Relaxed structures from a DFT study of interstitial Li at the threading mixed (a+c) dislocation in GaN (P63mc)

They can include metastable forms and reference structures, such as a clean host or a free molecule. Learned potentials proposed many of the starting structures, and made any amorphous part.

The defect in the dipole's cell (Ga336LiN336, charge -1), relaxed in r2SCAN:
673
Lattice="19.2073 -19.3712 2.4399 18.9034 19.3712 -3.2153 0 0 10.3674" pbc="T T T"
N 21.718 9.213 -1.762
N 16.984 11.989 -1.825
N 23.351 11.991 -1.772
N 20.19 11.982 -1.723
Ga 13.691 10.167 -1.565
N 15.588 14.827 -1.633
N 18.785 14.768 -1.582
N 21.957 14.76 -1.596
Ga 28.044 7.446 -1.502
Ga 26.455 10.159 -1.361
N 20.661 17.537 -1.378
N 17.491 17.572 -1.354
Ga 16.905 10.119 -1.253
Ga 24.916 7.421 -1.197
Ga 23.306 10.156 -1.164
Ga 15.375 12.943 -1.249
Ga 24.949 12.913 -1.166
Ga 26.623 4.711 -1.131
Ga 18.551 7.352 -1.134
Ga 21.76 7.387 -1.079
Ga 20.123 10.132 -1.126
Ga 18.595 12.899 -1.078
Ga 21.79 12.905 -1.057
Ga 20.334 4.615 -0.918
Ga 23.51 4.647 -0.945
Ga 17.206 15.697 -0.886
Ga 20.397 15.673 -0.882
Ga 28.602 2.074 -0.807
Ga 22.296 1.867 -0.652
Ga 25.457 1.91 -0.719
Ga 19.109 18.453 -0.652
Ga 35.387 1.019 -0.563
Ga 32.224 1.262 -0.58
Ga 19.135 1.827 -0.636
Ga 30.358 -0.546 -0.519
Ga 27.377 -0.822 -0.405
N 32.571 4.788 -0.354
N 7.084 4.632 -0.278
Ga 12.853 0.539 -0.127
Ga 34.176 3.794 -0.087
N 10.36 4.568 -0.113
N 8.856 7.372 -0.08
Ga 9.891 0.84 0.038
Ga 3.589 0.921 0.081
Ga 6.747 0.911 0.055
N 10.508 10.157 0.053
Ga 29.615 -3.637 0.206
N 12.121 7.309 0.211
Ga 16.786 -3.798 0.309
Ga 5.451 3.693 0.274
Ga 8.661 3.662 0.335
N 29.557 4.794 0.274
N 31.473 -4.387 0.443
N 13.731 4.401 0.409
Ga 7.207 6.459 0.447
N 27.982 7.468 0.438
N 13.73 10.156 0.411
Ga 11.934 3.574 0.559
Ga 10.429 6.408 0.632
N 15.334 7.279 0.593
N 26.41 10.182 0.583
Ga 31.332 -6.316 0.731
N 12.204 -4.775 0.73
Ga 31.193 4.072 0.731
N 24.894 7.417 0.749
N 16.923 10.127 0.714
N 15.38 12.967 0.721
Ga 15.395 -6.587 0.833
N 26.597 4.687 0.811
N 18.568 7.334 0.83
Ga 12.081 9.196 0.847
N 20.121 10.137 0.831
N 23.284 10.166 0.786
N 24.902 12.945 0.783
N 10.646 -7.44 0.892
N 17.125 4.506 0.923
Ga 29.608 6.599 0.892
N 21.761 7.377 0.874
N 18.582 12.919 0.882
N 21.76 12.929 0.896
N 20.358 4.585 1.042
N 23.519 4.625 1.005
Ga 13.678 6.289 1.016
Ga 13.844 -9.271 1.079
N 33.53 -1.646 1.134
N 28.646 1.999 1.145
Ga 28.021 9.27 1.069
Ga 13.7 12.035 1.069
N 17.144 15.731 1.068
N 20.345 15.708 1.072
N 7.558 -7.391 1.248
Ga 13.845 -4.061 1.186
N 25.481 1.879 1.238
Ga 15.28 9.174 1.193
Ga 12.278 -6.586 1.34
N 9.235 -4.67 1.278
Ga 33.148 -3.559 1.314
N 16.004 1.642 1.344
N 19.159 1.784 1.322
N 22.32 1.837 1.304
Ga 26.504 6.529 1.315
N 19.061 18.498 1.302
N 30.314 -0.563 1.415
N 35.378 1.038 1.395
N 32.239 1.329 1.36
Ga 28.199 3.829 1.403
Ga 16.953 6.403 1.405
Ga 18.511 9.205 1.421
Ga 24.882 9.247 1.351
Ga 16.932 11.991 1.399
Ga 10.694 -9.243 1.507
N 6.179 -4.611 1.517
N 27.344 -0.847 1.542
Ga 23.371 6.481 1.52
Ga 21.719 9.227 1.469
Ga 20.163 11.98 1.503
Ga 23.347 11.991 1.462
Ga 15.416 14.822 1.514
N 11.207 -1.989 1.568
N 21.062 -0.96 1.635
N 24.217 -0.921 1.586
Ga 15.59 3.518 1.573
Ga 20.188 6.454 1.551
Ga 18.718 14.749 1.63
Ga 21.919 14.747 1.631
N 8.072 -1.853 1.698
N 14.76 -1.365 1.699
N 17.891 -1.053 1.709
Ga 18.803 3.657 1.735
Ga 25.134 3.735 1.668
Ga 9.169 -6.507 1.791
N 4.917 -1.833 1.788
Ga 35.172 -0.852 1.841
N 12.832 0.567 1.802
Ga 21.992 3.701 1.757
N 34.145 3.868 1.846
Ga 20.619 17.516 1.846
Ga 10.836 -3.825 1.857
N 22.992 -3.709 1.897
N 26.165 -3.676 1.877
Ga 32.128 -0.606 1.941
Ga 27.14 1.033 1.946
Ga 17.443 17.54 1.871
N 19.851 -3.746 1.997
N 3.609 0.942 2.036
N 6.769 0.937 2.01
N 9.904 0.879 1.989
Ga 23.956 0.952 2.013
Ga 30.351 1.427 2.015
N 23.079 -14.726 2.135
N 24.797 -6.469 2.121
N 29.392 -3.576 2.139
Ga 17.661 0.835 2.092
Ga 20.794 0.914 2.057
N 19.917 -14.709 2.213
N 24.825 -11.979 2.243
N 23.26 -9.231 2.239
N 21.608 -6.489 2.163
N 28.034 -6.449 2.23
N 16.76 -3.88 2.245
Ga 7.78 -3.71 2.151
Ga 14.653 0.58 2.244
Ga 33.854 2.011 2.165
N 5.472 3.713 2.232
N 21.632 -11.979 2.271
N 26.473 -9.221 2.283
Ga 4.653 -3.692 2.285
Ga 22.693 -1.839 2.342
Ga 25.851 -1.795 2.303
Ga 29.003 -1.669 2.257
N 8.69 3.693 2.298
N 16.793 -14.647 2.412
N 18.476 -11.965 2.443
N 20.087 -9.247 2.352
N 18.465 -6.538 2.362
Ga 19.54 -1.881 2.418
Ga 12.88 -1.4 2.406
Ga 9.714 -1.004 2.394
N 7.22 6.468 2.406
Ga 16.385 -2.034 2.525
Ga 3.368 -0.923 2.526
Ga 6.536 -0.932 2.471
N 11.965 3.594 2.516
N 31.071 3.771 2.546
Ga 19.637 -18.44 2.572
N 16.934 -9.255 2.622
Ga 24.614 -4.592 2.601
Ga 27.794 -4.55 2.638
N 10.462 6.42 2.599
Ga 21.487 -15.68 2.747
N 31.333 -6.412 2.685
Ga 21.464 -4.624 2.658
Ga 11.567 1.7 2.716
Ga 5.222 1.847 2.731
Ga 8.393 1.815 2.734
N 15.335 -11.933 2.766
Ga 23.223 -7.377 2.812
Ga 26.422 -7.349 2.846
N 15.335 -6.559 2.771
Ga 18.375 -4.684 2.845
Ga 2.058 1.847 2.767
N 29.545 6.54 2.83
N 12.112 9.183 2.823
Ga 18.355 -15.658 2.871
Ga 23.223 -12.91 2.855
Ga 21.692 -10.154 2.93
Ga 24.865 -10.135 2.891
Ga 20.079 -7.411 2.937
Ga 7.099 4.603 2.945
Ga 32.677 4.686 2.892
Ga 20.067 -12.913 2.954
Ga 28.073 -10.137 3.005
N 13.785 -9.24 3.018
N 13.724 -3.777 3.004
N 13.739 6.295 2.994
N 27.971 9.241 3.009
N 13.712 12.063 3.033
Ga 18.549 -10.161 3.121
Ga 29.656 -7.328 3.082
Ga 10.363 4.528 3.1
Ga 8.836 7.352 3.142
Ga 16.941 -12.88 3.196
N 12.203 -11.895 3.211
Ga 16.963 -7.44 3.233
Ga 31.23 -4.488 3.188
N 15.311 9.175 3.166
N 12.214 -6.527 3.279
Ga 15.312 -4.721 3.326
N 33.056 -3.569 3.324
N 28.099 3.743 3.341
N 26.448 6.487 3.259
N 24.855 9.231 3.297
Ga 10.444 10.126 3.287
N 10.637 -9.208 3.448
N 16.979 6.383 3.371
Ga 12.081 7.295 3.421
N 18.525 9.204 3.382
N 21.714 9.216 3.422
N 16.953 12.016 3.366
N 23.348 11.993 3.412
Ga 15.412 -10.143 3.456
N 15.539 3.522 3.516
Ga 29.702 4.742 3.518
N 20.178 6.432 3.508
N 23.337 6.451 3.47
N 20.181 11.987 3.46
N 15.522 14.908 3.509
Ga 13.831 -12.802 3.612
N 25.063 3.688 3.614
Ga 13.763 4.422 3.643
Ga 13.676 10.169 3.627
N 18.777 14.773 3.587
N 21.953 14.761 3.584
Ga 13.838 -7.446 3.675
N 9.108 -6.465 3.734
N 18.763 3.625 3.694
N 21.94 3.661 3.711
Ga 28.043 7.445 3.681
N 10.738 -3.74 3.792
N 35.111 -0.823 3.787
Ga 15.297 7.299 3.804
Ga 26.454 10.159 3.822
N 20.662 17.541 3.801
N 17.499 17.594 3.828
Ga 12.265 -10.11 3.879
N 32.085 -0.6 3.879
N 27.059 0.994 3.906
Ga 16.891 10.136 3.929
Ga 15.342 13.007 3.931
Ga 12.352 -4.729 3.976
N 17.61 0.793 4.041
N 20.735 0.866 4.01
N 23.884 0.905 3.969
N 30.28 1.328 3.952
Ga 18.546 7.359 4.049
Ga 24.915 7.422 3.986
Ga 23.304 10.157 4.019
Ga 24.947 12.913 4.017
Ga 10.71 -7.419 4.137
N 7.71 -3.66 4.096
N 33.842 2.084 4.111
Ga 17.08 4.562 4.135
Ga 26.62 4.713 4.052
Ga 21.757 7.39 4.104
Ga 20.118 10.136 4.056
Ga 18.586 12.907 4.107
Ga 21.786 12.907 4.126
N 4.596 -3.651 4.235
N 28.889 -1.696 4.203
N 14.614 0.551 4.177
Ga 23.505 4.651 4.238
N 22.622 -1.889 4.297
N 25.77 -1.842 4.262
Ga 33.457 -1.78 4.336
N 12.824 -1.325 4.341
Ga 20.33 4.618 4.265
Ga 17.219 15.714 4.277
Ga 20.398 15.676 4.297
N 19.478 -1.937 4.373
N 9.654 -0.951 4.353
N 6.477 -0.884 4.426
Ga 28.588 2.079 4.372
N 19.649 -18.417 4.528
Ga 7.581 -7.39 4.49
Ga 9.261 -4.694 4.522
N 16.377 -2.114 4.475
N 3.315 -0.88 4.479
Ga 19.129 1.83 4.547
Ga 22.285 1.872 4.531
Ga 25.438 1.923 4.462
Ga 19.122 18.462 4.534
N 21.383 -4.672 4.608
N 24.515 -4.638 4.557
N 27.6 -4.626 4.573
Ga 35.342 0.97 4.607
Ga 32.203 1.24 4.596
Ga 15.98 1.721 4.565
N 21.499 -15.662 4.7
Ga 30.301 -0.54 4.683
N 11.503 1.785 4.674
N 2.01 1.89 4.72
N 5.179 1.889 4.685
N 8.353 1.865 4.69
N 18.351 -15.636 4.819
N 23.225 -12.899 4.809
N 24.857 -10.142 4.847
N 23.182 -7.403 4.766
N 26.391 -7.381 4.808
N 18.284 -4.745 4.789
Ga 6.165 -4.625 4.753
Ga 11.153 -2.073 4.802
Ga 24.174 -0.881 4.815
Ga 27.282 -0.775 4.78
N 32.574 4.783 4.828
N 20.053 -12.902 4.903
N 21.668 -10.159 4.881
N 20.023 -7.437 4.884
Ga 8.037 -1.884 4.925
Ga 14.729 -1.282 4.937
Ga 17.867 -0.99 4.932
Ga 21.03 -0.92 4.863
N 7.083 4.635 4.907
N 28.071 -10.164 4.97
N 29.604 -7.42 5.041
N 30.639 -4.665 4.98
Ga 29.051 -3.5 5.022
Ga 4.882 -1.854 5.016
N 16.909 -12.862 5.137
N 18.509 -10.165 5.066
Ga 22.935 -3.677 5.132
Ga 26.048 -3.637 5.133
Ga 12.85 0.54 5.057
Ga 34.171 3.776 5.094
N 10.36 4.573 5.071
N 8.857 7.384 5.109
N 16.889 -7.474 5.175
Ga 19.825 -3.708 5.233
Ga 9.888 0.841 5.222
Ga 6.742 0.912 5.239
Ga 18.11 -17.501 5.291
Ga 24.764 -6.443 5.344
N 15.188 -4.815 5.264
Ga 3.579 0.92 5.264
N 10.509 10.189 5.257
Ga 19.959 -14.755 5.449
Ga 23.109 -14.756 5.365
N 15.354 -10.161 5.397
Ga 21.601 -6.466 5.395
N 12.123 7.32 5.395
Ga 21.658 -11.994 5.506
Ga 24.831 -11.989 5.47
Ga 23.262 -9.224 5.471
Ga 26.454 -9.214 5.507
Ga 27.967 -6.399 5.451
Ga 16.776 -3.797 5.494
Ga 5.449 3.694 5.459
Ga 8.66 3.664 5.519
N 29.561 4.795 5.456
N 13.765 -12.84 5.551
Ga 20.111 -9.242 5.59
N 13.761 -7.482 5.615
Ga 18.483 -6.511 5.604
N 13.729 4.405 5.592
Ga 7.209 6.465 5.633
N 27.984 7.467 5.621
N 13.73 10.187 5.597
Ga 16.861 -14.709 5.652
Ga 18.525 -11.989 5.682
Ga 11.933 3.578 5.743
N 12.202 -10.138 5.818
Ga 31.16 -6.469 5.796
Ga 10.431 6.415 5.816
N 15.332 7.288 5.776
N 26.411 10.18 5.766
Ga 16.98 -9.268 5.864
N 12.201 -4.775 5.914
Ga 31.197 4.071 5.912
N 24.894 7.417 5.932
N 16.926 10.129 5.894
N 15.406 13.008 5.9
Ga 15.402 -11.973 6.008
Ga 15.392 -6.588 6.017
N 26.595 4.69 5.994
N 18.567 7.334 6.012
Ga 12.083 9.215 6.03
N 20.124 10.132 6.013
N 23.286 10.164 5.969
N 24.907 12.944 5.966
N 10.644 -7.44 6.076
N 17.124 4.508 6.106
Ga 29.61 6.599 6.075
N 21.761 7.375 6.058
N 18.6 12.918 6.067
N 21.77 12.926 6.079
N 20.357 4.585 6.225
N 23.517 4.626 6.189
Ga 13.677 6.295 6.2
Ga 13.684 12.095 6.22
N 17.31 15.751 6.234
Ga 13.842 -9.272 6.262
N 33.577 -1.564 6.296
N 28.645 2.01 6.324
Ga 28.022 9.269 6.252
N 20.404 15.713 6.251
N 7.556 -7.39 6.432
Ga 13.841 -4.061 6.372
N 25.474 1.888 6.42
Ga 15.278 9.187 6.377
Ga 12.273 -11.936 6.454
Ga 12.276 -6.586 6.524
N 9.233 -4.67 6.462
N 32.24 1.368 6.532
N 16.003 1.642 6.527
N 19.157 1.784 6.506
N 22.317 1.838 6.488
Ga 26.505 6.531 6.499
Ga 24.884 9.246 6.535
N 19.105 18.512 6.487
N 30.321 -0.527 6.605
N 35.389 1.081 6.561
Ga 28.2 3.837 6.585
Ga 16.951 6.406 6.588
Ga 18.512 9.204 6.603
Ga 16.942 11.989 6.573
Ga 23.353 11.987 6.646
Ga 10.693 -9.243 6.691
N 6.177 -4.611 6.699
Ga 31.041 -3.941 6.712
N 27.317 -0.807 6.725
Ga 20.188 6.454 6.734
Ga 23.371 6.481 6.704
Ga 21.721 9.224 6.652
Ga 20.174 11.972 6.686
N 11.206 -1.988 6.751
N 21.058 -0.961 6.82
N 24.209 -0.917 6.769
Ga 15.592 3.518 6.759
Ga 18.809 14.745 6.823
Ga 21.954 14.743 6.817
Ga 15.676 14.833 6.783
Ga 33.355 -3.38 6.919
N 8.071 -1.852 6.881
N 14.758 -1.365 6.883
N 17.889 -1.053 6.894
Ga 18.803 3.657 6.92
Ga 21.991 3.702 6.941
Ga 25.131 3.741 6.854
Ga 9.168 -6.507 6.974
Ga 10.835 -3.824 7.04
N 29.196 -3.426 6.969
N 4.917 -1.832 6.971
Ga 35.21 -0.792 7.024
N 12.832 0.569 6.986
N 34.146 3.881 7.028
Ga 20.647 17.518 7.032
N 22.986 -3.708 7.087
N 26.159 -3.662 7.094
Ga 32.145 -0.564 7.121
Ga 27.134 1.061 7.141
Ga 17.495 17.555 7.051
N 18.058 -17.455 7.241
N 19.847 -3.748 7.183
N 3.61 0.945 7.218
N 6.769 0.939 7.193
N 9.903 0.881 7.173
Ga 20.794 0.914 7.242
Ga 23.955 0.956 7.199
Ga 30.364 1.471 7.208
N 23.075 -14.727 7.319
N 21.606 -6.489 7.347
N 24.794 -6.463 7.303
Ga 7.779 -3.71 7.333
Ga 17.66 0.835 7.276
N 19.906 -14.72 7.397
N 24.826 -11.974 7.428
N 23.26 -9.23 7.425
N 28.037 -6.387 7.42
N 16.758 -3.882 7.43
Ga 28.984 -1.594 7.447
Ga 14.653 0.58 7.428
Ga 33.861 2.027 7.353
N 5.475 3.718 7.416
N 21.629 -11.983 7.456
N 20.087 -9.25 7.537
N 26.479 -9.205 7.469
N 18.463 -6.539 7.547
Ga 4.653 -3.691 7.466
Ga 22.693 -1.837 7.531
Ga 25.85 -1.781 7.498
N 8.691 3.697 7.481
N 16.785 -14.658 7.594
N 18.474 -11.97 7.627
Ga 19.539 -1.881 7.604
Ga 12.879 -1.398 7.59
Ga 9.714 -1.003 7.578
N 7.231 6.483 7.592
Ga 16.384 -2.034 7.709
Ga 3.371 -0.921 7.708
Ga 6.536 -0.93 7.654
N 11.965 3.596 7.7
N 31.068 3.774 7.728
Ga 19.619 -18.449 7.755
N 16.934 -9.257 7.806
N 31.316 -6.287 7.769
Ga 21.463 -4.625 7.845
Ga 24.622 -4.587 7.796
N 10.467 6.428 7.782
Ga 21.482 -15.684 7.93
N 15.336 -11.936 7.95
Ga 27.873 -4.489 7.866
Ga 11.567 1.702 7.9
Ga 8.393 1.818 7.918
Ga 5.225 1.851 7.914
Ga 23.223 -12.909 8.039
Ga 23.226 -7.374 7.995
Ga 26.436 -7.325 8.021
N 15.335 -6.561 7.955
Ga 18.373 -4.685 8.029
Ga 2.063 1.852 7.95
N 29.545 6.541 8.013
N 12.129 9.19 8.003
Ga 18.342 -15.675 8.051
Ga 20.063 -12.919 8.137
Ga 21.692 -10.155 8.114
Ga 24.87 -10.127 8.074
Ga 20.079 -7.413 8.121
Ga 7.104 4.612 8.129
Ga 32.675 4.689 8.077
Ga 28.079 -10.117 8.198
N 13.786 -9.241 8.202
N 13.724 -3.778 8.189
N 13.741 6.295 8.179
N 27.972 9.241 8.193
N 13.764 12.051 8.215
Ga 18.549 -10.165 8.305
Ga 29.711 -7.245 8.262
Ga 10.364 4.533 8.283
Ga 8.85 7.376 8.324
N 15.324 9.166 8.349
Ga 16.939 -12.888 8.379
N 12.206 -11.897 8.395
Ga 16.963 -7.442 8.417
N 26.45 6.486 8.443
N 12.215 -6.529 8.463
Ga 15.313 -4.723 8.511
N 28.101 3.74 8.524
N 24.857 9.23 8.481
Ga 10.496 10.191 8.453
Ga 15.412 -10.146 8.64
N 10.638 -9.209 8.632
N 16.984 6.379 8.554
Ga 12.083 7.302 8.604
N 18.536 9.193 8.565
N 15.541 3.521 8.701
Ga 29.7 4.744 8.704
N 20.183 6.427 8.691
N 23.34 6.448 8.654
Ga 13.833 -12.806 8.795
N 33.542 -3.357 8.783
N 25.069 3.682 8.8
Ga 13.764 4.422 8.826
Ga 13.839 -7.448 8.859
N 9.111 -6.466 8.917
N 18.766 3.623 8.878
N 21.945 3.657 8.895
Li 32.022 -4.517 8.987
N 10.742 -3.74 8.975
N 35.222 -0.723 8.973
Ga 15.301 7.295 8.987
Ga 12.267 -10.111 9.062
N 32.154 -0.558 9.052
N 27.086 0.979 9.1
N 30.305 1.346 9.146
Ga 12.353 -4.731 9.16
N 17.615 0.791 9.226
N 20.745 0.863 9.195
N 23.9 0.899 9.154
Ga 10.712 -7.421 9.32
N 7.719 -3.66 9.279
N 33.864 2.108 9.304
Ga 17.083 4.559 9.32
N 4.618 -3.651 9.416
N 29.002 -1.758 9.399
N 14.617 0.549 9.361
N 22.653 -1.889 9.484
N 25.829 -1.842 9.452
N 12.827 -1.326 9.525
N 9.659 -0.951 9.537
N 19.493 -1.937 9.558
Ga 33.602 -1.646 9.557
N 6.485 -0.883 9.609
N 19.652 -18.409 9.711
Ga 7.585 -7.391 9.673
Ga 9.267 -4.695 9.706
N 16.384 -2.114 9.659
N 3.335 -0.876 9.662
Ga 15.984 1.719 9.749
N 21.425 -4.664 9.795
N 24.627 -4.622 9.751
N 27.966 -4.543 9.85
N 21.503 -15.656 9.883
Ga 6.178 -4.627 9.937
N 11.506 1.784 9.857
N 2.025 1.896 9.903
N 5.186 1.89 9.868
N 8.357 1.864 9.873
N 18.356 -15.623 9.999
N 23.232 -12.892 9.992
N 24.874 -10.126 10.031
N 23.208 -7.389 9.95
N 26.442 -7.347 9.986
N 18.301 -4.742 9.973
Ga 11.156 -2.074 9.986
Ga 21.049 -0.924 10.047
Ga 24.215 -0.89 10
N 20.058 -12.896 10.085
N 21.677 -10.151 10.064
N 20.035 -7.431 10.068
Ga 8.043 -1.885 10.108
Ga 14.734 -1.282 10.121
Ga 17.876 -0.992 10.116
N 18.514 -10.161 10.249
N 28.104 -10.121 10.161
N 29.746 -7.293 10.244
Ga 4.895 -1.854 10.2
N 16.911 -12.856 10.32
Ga 22.998 -3.678 10.311
Ga 26.22 -3.634 10.294
N 16.895 -7.471 10.359
N 15.196 -4.813 10.447
Ga 19.849 -3.709 10.415
Ga 18.12 -17.482 10.473
Ga 23.113 -14.75 10.548
Ga 24.799 -6.434 10.531
Ga 19.964 -14.747 10.632
N 15.357 -10.159 10.58
Ga 21.616 -6.462 10.579
Ga 28.043 -6.399 10.635
N 13.765 -12.838 10.735
Ga 21.663 -11.988 10.689
Ga 24.839 -11.978 10.653
Ga 23.273 -9.215 10.653
Ga 26.472 -9.194 10.69
Ga 16.864 -14.702 10.836
Ga 20.117 -9.238 10.773
N 13.764 -7.481 10.799
Ga 18.49 -6.51 10.787
Ga 18.528 -11.984 10.865
N 12.204 -10.137 11.002
Ga 16.983 -9.266 11.047
Ga 15.402 -11.971 11.192
Ga 12.273 -11.934 11.638
N 18.091 -17.421 12.427
